Relaxed point defects in ZnSe (F-43m)

Each is one defect in a periodic cell, named by the atoms that it adds and removes. Nearby atoms may have rearranged, and its site needn't be the most stable one. Unless it was free, the lattice is the bulk crystal's, which may come from another functional.

One Zn vacancy (Se32Zn31), relaxed in r2SCAN+rVV10:
63
Lattice="0 11.281 0 -11.281 0 0 -11.281 11.281 11.281" pbc="T T T"
Zn -5.64 0 0
Zn -8.519 2.762 0.048
Zn -5.64 5.64 0
Zn 0 5.64 0
Zn -2.762 8.519 0.048
Se -9.96 1.321 1.321
Se -1.321 9.96 1.321
Se -4.218 1.408 1.408
Se -7.058 4.222 1.405
Se -1.408 4.218 1.408
Se -9.873 7.063 1.408
Se -4.222 7.058 1.405
Se -7.063 9.873 1.408
Zn -11.233 2.762 2.762
Zn -5.639 2.81 2.81
Zn -8.471 5.642 2.81
Zn -2.81 5.639 2.81
Zn -11.329 8.519 2.762
Zn -5.642 8.471 2.81
Zn -2.762 11.233 2.762
Zn -8.519 11.329 2.762
Se -9.876 4.222 4.222
Se -4.229 4.229 4.229
Se -12.686 7.058 4.222
Se -7.052 7.052 4.229
Se -9.873 9.873 4.218
Se -4.222 9.876 4.222
Se -12.689 12.689 4.218
Se -7.058 12.686 4.222
Zn -11.281 5.64 5.64
Zn -5.64 5.64 5.64
Zn -14.091 8.471 5.642
Zn -8.471 8.471 5.639
Zn -11.281 11.281 5.64
Zn -5.64 11.281 5.64
Zn -14.091 14.091 5.639
Zn -8.471 14.091 5.642
Se -15.51 7.052 7.052
Se -9.876 7.058 7.058
Se -12.689 9.873 7.063
Se -7.058 9.876 7.058
Se -15.503 12.686 7.058
Se -9.873 12.689 7.063
Se -12.686 15.503 7.058
Se -7.052 15.51 7.052
Zn -16.92 8.471 8.471
Zn -11.233 8.519 8.519
Zn -8.519 11.233 8.519
Zn -14.043 11.329 8.519
Zn -11.329 14.043 8.519
Zn -16.923 14.091 8.471
Zn -14.091 16.923 8.471
Zn -8.471 16.92 8.471
Se -15.499 9.873 9.873
Se -18.344 12.689 9.873
Se -15.503 15.503 9.876
Se -9.873 15.499 9.873
Se -18.339 18.339 9.876
Se -12.689 18.344 9.873
Se -9.96 9.96 9.96
Se -12.602 12.602 9.96
Zn -14.043 14.043 11.233
Zn -19.8 19.8 11.233
